Relaxed structures: P63mc AlN(10-10) on 6H SiC(10-10)

3 cells of AlN(10-10) on 1 of SiC(10-10), with [1-210] along [1-210]; the film is strained by +1.1% and −0.9% in the plane and +0.0% along its normal. The learned potential PET-MAD placed the film on the substrate, for up to three pairs of terminations. DFT then relaxed up to 6 Å on each side of the interface, with the rest of the substrate held and the rest of the film rigid, and the same atoms of each slab alone.

The interface (42 Al, 42 C, 42 N and 42 Si atoms), relaxed in r2SCAN+rVV10:
168
Lattice="3.0743 0 0 0 15.0858 0 0 0 50.4" pbc="T T F"
Si 1.538 5.045 7.113
C 1.537 11.921 7.135
C 1.533 6.829 7.252
Si 1.532 10.199 7.381
Si 3.07 7.479 7.935
C 3.07 9.378 7.968
C 0.001 1.846 8.147
Si 3.073 0.132 8.273
Si 1.537 2.516 8.847
Si 1.536 12.536 8.844
C 1.538 4.379 8.915
C 1.537 14.413 8.874
Si 0.001 5.031 9.78
C 3.073 6.912 9.792
Si 3.073 10.065 9.807
C 3.074 11.944 9.785
Si 1.537 0.032 10.705
C 1.537 1.903 10.694
Si 1.535 7.527 10.662
C 1.536 9.428 10.665
Si 3.074 2.523 11.557
C 0.001 4.409 11.564
Si 3.074 12.567 11.556
C 3.074 14.45 11.554
Si 1.537 5.031 12.447
C 1.537 6.916 12.447
Si 1.537 10.062 12.447
C 1.537 11.948 12.447
Si 0 0.004 13.335
C 0 1.895 13.335
Si 0 7.547 13.335
C 0 9.438 13.335
Si 1.537 2.519 14.222
C 1.537 4.405 14.222
Si 1.537 12.574 14.222
C 1.537 14.459 14.222
Si 0 5.031 15.11
C 0 6.916 15.11
Si 0 10.062 15.11
C 0 11.948 15.11
Si 1.537 0.004 15.997
C 1.537 1.895 15.997
Si 1.537 7.547 15.997
C 1.537 9.438 15.997
Si 0 2.519 16.885
C 0 4.405 16.885
Si 0 12.574 16.885
C 0 14.459 16.885
Si 1.537 5.031 17.772
C 1.537 6.916 17.772
Si 1.537 10.062 17.772
C 1.537 11.948 17.772
Si 0 0.004 18.66
C 0 1.895 18.66
Si 0 7.547 18.66
C 0 9.438 18.66
Si 1.537 2.519 19.547
C 1.537 4.405 19.547
Si 1.537 12.574 19.547
C 1.537 14.459 19.547
Si 3.066 5.044 20.425
C 3.073 11.929 20.434
C 3.004 6.932 20.488
Si 3.027 10.04 20.482
Si 1.613 0.001 21.289
C 1.618 1.893 21.302
Si 1.441 7.549 21.428
C 1.47 9.437 21.42
C 0.089 14.428 22.146
Si 0.091 2.554 22.167
C 3.073 4.437 22.169
Si 0.046 12.548 22.191
Si 1.508 5.044 23.105
C 1.575 11.897 23.114
C 1.329 6.934 23.284
Si 1.415 10.013 23.254
Si 0.212 0.027 23.867
C 0.242 1.872 23.902
Si 2.804 7.553 24.245
C 2.908 9.454 24.225
C 1.71 4.311 24.717
Si 1.839 12.742 24.72
C 1.759 14.532 24.729
Si 1.807 2.526 24.75
N 2.456 7.075 26.069
Al 2.413 10.055 26.15
Al 2.212 5.143 26.322
N 2.083 11.993 26.297
Al 1.976 0.111 26.532
N 1.991 2.005 26.471
Al 0.869 7.649 27.096
N 0.859 9.536 27.163
Al 0.487 2.701 27.332
N 0.621 4.586 27.34
Al 0.538 12.652 27.267
N 0.448 14.536 27.387
N 0.71 7.086 28.95
Al 0.709 10.122 28.981
N 0.608 12.032 29.023
Al 0.547 0.11 29.126
N 0.564 2.021 29.09
Al 0.634 5.181 29.071
Al 2.234 7.666 29.912
N 2.237 9.562 29.931
Al 2.142 12.655 29.944
Al 2.113 2.654 29.973
N 2.163 4.56 29.974
N 2.094 14.564 29.991
Al 2.163 0.116 31.741
N 2.162 2.021 31.738
Al 2.163 5.144 31.741
N 2.162 7.05 31.738
Al 2.163 10.173 31.741
N 2.162 12.078 31.738
Al 0.625 2.63 32.64
N 0.626 4.535 32.643
Al 0.625 7.658 32.64
N 0.626 9.563 32.643
Al 0.625 12.687 32.64
N 0.626 14.592 32.643
Al 0.626 0.116 34.428
N 0.625 2.021 34.425
Al 0.626 5.144 34.428
N 0.625 7.05 34.425
Al 0.626 10.173 34.428
N 0.625 12.078 34.425
Al 2.162 2.63 35.327
N 2.163 4.535 35.33
Al 2.162 7.658 35.327
N 2.163 9.563 35.33
Al 2.162 12.687 35.327
N 2.163 14.592 35.33
Al 2.163 0.116 37.115
N 2.162 2.021 37.112
Al 2.163 5.144 37.115
N 2.162 7.05 37.112
Al 2.163 10.173 37.115
N 2.162 12.078 37.112
Al 0.625 2.63 38.014
N 0.626 4.535 38.017
Al 0.625 7.658 38.014
N 0.626 9.563 38.017
Al 0.625 12.687 38.014
N 0.626 14.592 38.017
Al 0.625 0.103 39.808
N 0.624 2.013 39.803
Al 0.625 5.131 39.808
N 0.624 7.042 39.803
Al 0.625 10.16 39.808
N 0.624 12.071 39.803
Al 2.162 2.644 40.658
N 2.162 4.534 40.695
Al 2.162 7.672 40.658
N 2.162 9.563 40.695
Al 2.162 12.701 40.658
N 2.162 14.592 40.695
N 2.162 1.992 42.502
N 2.162 7.021 42.502
N 2.162 12.049 42.502
Al 2.162 0.085 42.563
Al 2.162 5.114 42.563
Al 2.162 10.142 42.563
Al 0.624 2.758 43.136
Al 0.624 7.787 43.136
Al 0.624 12.815 43.136
N 0.624 4.506 43.331
N 0.624 9.535 43.331
N 0.624 14.563 43.331

The strained slab of P63mc AlN(10-10) alone (42 Al and 42 N atoms), relaxed in r2SCAN+rVV10:
84
Lattice="3.0743 0 0 0 15.0858 0 0 0 30.24" pbc="T T F"
N 2.192 1.98 6.654
N 2.192 7.009 6.654
N 2.192 12.037 6.654
Al 2.192 0.233 6.854
Al 2.192 5.261 6.854
Al 2.192 10.29 6.854
Al 0.654 2.586 7.421
Al 0.654 7.614 7.421
Al 0.654 12.643 7.421
N 0.654 4.493 7.494
N 0.654 9.522 7.494
N 0.654 14.551 7.495
Al 0.655 0.116 9.329
N 0.655 2.008 9.294
Al 0.655 5.144 9.329
N 0.655 7.036 9.294
Al 0.655 10.173 9.329
N 0.655 12.065 9.294
Al 2.192 2.605 10.18
N 2.192 4.518 10.193
Al 2.192 7.634 10.18
N 2.192 9.547 10.193
Al 2.192 12.663 10.18
N 2.192 14.575 10.193
Al 2.192 0.104 11.983
N 2.192 2.009 11.98
Al 2.192 5.132 11.983
N 2.192 7.037 11.98
Al 2.192 10.161 11.983
N 2.192 12.066 11.98
Al 0.654 2.618 12.882
N 0.655 4.523 12.885
Al 0.654 7.646 12.882
N 0.655 9.552 12.885
Al 0.654 12.675 12.882
N 0.655 14.58 12.885
Al 0.655 0.104 14.67
N 0.655 2.009 14.667
Al 0.655 5.132 14.67
N 0.655 7.037 14.667
Al 0.655 10.161 14.67
N 0.655 12.066 14.667
Al 2.192 2.618 15.569
N 2.192 4.523 15.572
Al 2.192 7.646 15.569
N 2.192 9.552 15.572
Al 2.192 12.675 15.569
N 2.192 14.58 15.572
Al 2.192 0.104 17.357
N 2.192 2.009 17.354
Al 2.192 5.132 17.357
N 2.192 7.037 17.354
Al 2.192 10.161 17.357
N 2.192 12.066 17.354
Al 0.654 2.618 18.256
N 0.655 4.523 18.259
Al 0.654 7.646 18.256
N 0.655 9.552 18.259
Al 0.654 12.675 18.256
N 0.655 14.58 18.259
Al 0.655 0.091 20.05
N 0.654 2.001 20.045
Al 0.655 5.119 20.05
N 0.654 7.03 20.045
Al 0.655 10.148 20.05
N 0.654 12.059 20.045
Al 2.191 2.632 20.899
N 2.192 4.522 20.937
Al 2.191 7.66 20.899
N 2.192 9.551 20.937
Al 2.191 12.689 20.899
N 2.192 14.58 20.937
N 2.191 1.98 22.744
N 2.191 7.009 22.744
N 2.191 12.037 22.744
Al 2.191 0.073 22.805
Al 2.191 5.102 22.805
Al 2.191 10.13 22.805
Al 0.654 2.746 23.378
Al 0.654 7.775 23.378
Al 0.654 12.803 23.378
N 0.653 4.494 23.572
N 0.653 9.523 23.572
N 0.653 14.552 23.572

The interface (42 Al, 42 C, 42 N and 42 Si atoms), relaxed in r2SCAN+rVV10:
168
Lattice="3.0743 0 0 0 15.0858 0 0 0 50.4" pbc="T T F"
C 1.539 1.813 7.02
Si 1.536 0.103 7.091
Si 0 2.552 7.662
C 0.001 14.342 7.673
Si 3.072 12.49 7.771
C 3.072 4.348 7.896
Si 1.535 5.103 8.509
C 1.536 11.892 8.642
C 1.534 6.904 8.764
Si 1.535 10.034 8.783
C 0.001 1.878 9.544
Si 3.071 7.5 9.481
Si 0.001 0.03 9.555
C 3.072 9.418 9.555
Si 1.538 2.534 10.4
C 1.538 4.403 10.424
Si 1.536 12.566 10.441
C 1.538 14.433 10.396
Si 0 5.029 11.284
C 3.074 6.921 11.329
Si 3.073 10.047 11.348
C 3.074 11.932 11.302
Si 1.537 0.019 12.199
C 1.537 1.891 12.195
Si 1.536 7.52 12.189
C 1.536 9.431 12.197
Si 0 2.519 13.081
C 0 4.405 13.081
Si 0 12.574 13.081
C 0 14.459 13.081
Si 1.537 5.031 13.969
C 1.537 6.916 13.969
Si 1.537 10.062 13.969
C 1.537 11.948 13.969
Si 0 0.004 14.856
C 0 1.895 14.856
Si 0 7.547 14.856
C 0 9.438 14.856
Si 1.537 2.519 15.744
C 1.537 4.405 15.744
Si 1.537 12.574 15.744
C 1.537 14.459 15.744
Si 0 5.031 16.631
C 0 6.916 16.631
Si 0 10.062 16.631
C 0 11.948 16.631
Si 1.537 0.004 17.519
C 1.537 1.895 17.519
Si 1.537 7.547 17.519
C 1.537 9.438 17.519
Si 0 2.519 18.406
C 0 4.405 18.406
Si 0 12.574 18.406
C 0 14.459 18.406
Si 1.537 5.031 19.294
C 1.537 6.916 19.294
Si 1.537 10.062 19.294
C 1.537 11.948 19.294
Si 3.068 7.546 20.12
C 3.072 9.438 20.109
C 3.056 1.877 20.243
Si 3.071 15.079 20.247
C 1.543 4.361 21.047
Si 1.579 12.595 21.12
Si 1.513 2.483 21.163
C 1.534 14.469 21.18
C 3.04 6.869 21.834
Si 0.002 10.089 21.84
Si 0.009 4.975 21.9
C 0.065 11.97 22.033
Si 1.494 7.539 22.633
C 1.53 9.429 22.603
C 1.467 1.845 23.057
Si 1.508 15.044 23.052
C 0.039 4.32 23.648
Si 0.139 12.579 23.89
Si 2.982 2.486 23.954
C 3.042 14.443 23.994
C 1.431 6.885 24.337
Si 1.522 9.965 24.35
Si 1.593 5.03 24.459
C 1.761 11.827 24.744
Si 2.952 7.512 25.134
C 3.042 9.307 25.073
N 2.757 2.017 25.89
Al 2.725 0.036 25.975
N 2.315 11.918 26.324
Al 2.519 5.056 26.69
N 2.758 6.958 26.803
Al 2.706 10.068 26.767
Al 1.153 2.537 27.047
N 1.128 14.58 27.068
Al 0.871 12.688 27.169
N 0.991 4.371 27.526
Al 1.205 7.609 27.622
N 1.179 9.48 27.635
N 1.115 1.919 28.938
Al 1.098 0.041 28.967
N 1.006 12.092 29.058
Al 1.066 5.01 29.265
N 1.129 6.928 29.322
Al 1.105 10.186 29.293
Al 2.642 2.498 29.953
Al 2.567 12.683 30.017
N 2.624 14.57 29.972
N 2.607 4.399 30.116
Al 2.662 7.603 30.127
N 2.645 9.525 30.125
N 2.623 1.961 31.847
N 2.623 6.99 31.847
N 2.623 12.018 31.847
Al 2.624 0.056 31.85
Al 2.624 5.084 31.85
Al 2.624 10.113 31.85
Al 1.086 2.57 32.749
Al 1.086 7.598 32.749
Al 1.086 12.627 32.749
N 1.087 4.475 32.752
N 1.087 9.504 32.752
N 1.087 14.532 32.752
Al 1.087 0.056 34.537
N 1.086 1.961 34.534
Al 1.087 5.084 34.537
N 1.086 6.99 34.534
Al 1.087 10.113 34.537
N 1.086 12.018 34.534
Al 2.623 2.57 35.436
N 2.624 4.475 35.439
Al 2.623 7.598 35.436
N 2.624 9.504 35.439
Al 2.623 12.627 35.436
N 2.624 14.532 35.439
Al 2.624 0.056 37.224
N 2.623 1.961 37.221
Al 2.624 5.084 37.224
N 2.623 6.99 37.221
Al 2.624 10.113 37.224
N 2.623 12.018 37.221
Al 1.086 2.57 38.123
N 1.087 4.475 38.126
Al 1.086 7.598 38.123
N 1.087 9.504 38.126
Al 1.086 12.627 38.123
N 1.087 14.532 38.126
Al 1.086 0.043 39.917
N 1.085 1.953 39.913
Al 1.086 5.072 39.917
N 1.085 6.982 39.913
Al 1.086 10.1 39.917
N 1.085 12.011 39.913
Al 2.623 2.584 40.767
N 2.623 4.474 40.804
Al 2.623 7.612 40.767
N 2.623 9.503 40.804
Al 2.623 12.641 40.767
N 2.623 14.532 40.804
N 2.623 1.932 42.612
N 2.623 6.961 42.612
N 2.623 11.989 42.612
Al 2.623 0.025 42.672
Al 2.623 5.054 42.672
Al 2.623 10.082 42.672
Al 1.085 2.698 43.245
Al 1.085 7.727 43.245
Al 1.085 12.755 43.245
N 1.085 4.446 43.44
N 1.085 9.475 43.44
N 1.085 14.504 43.44
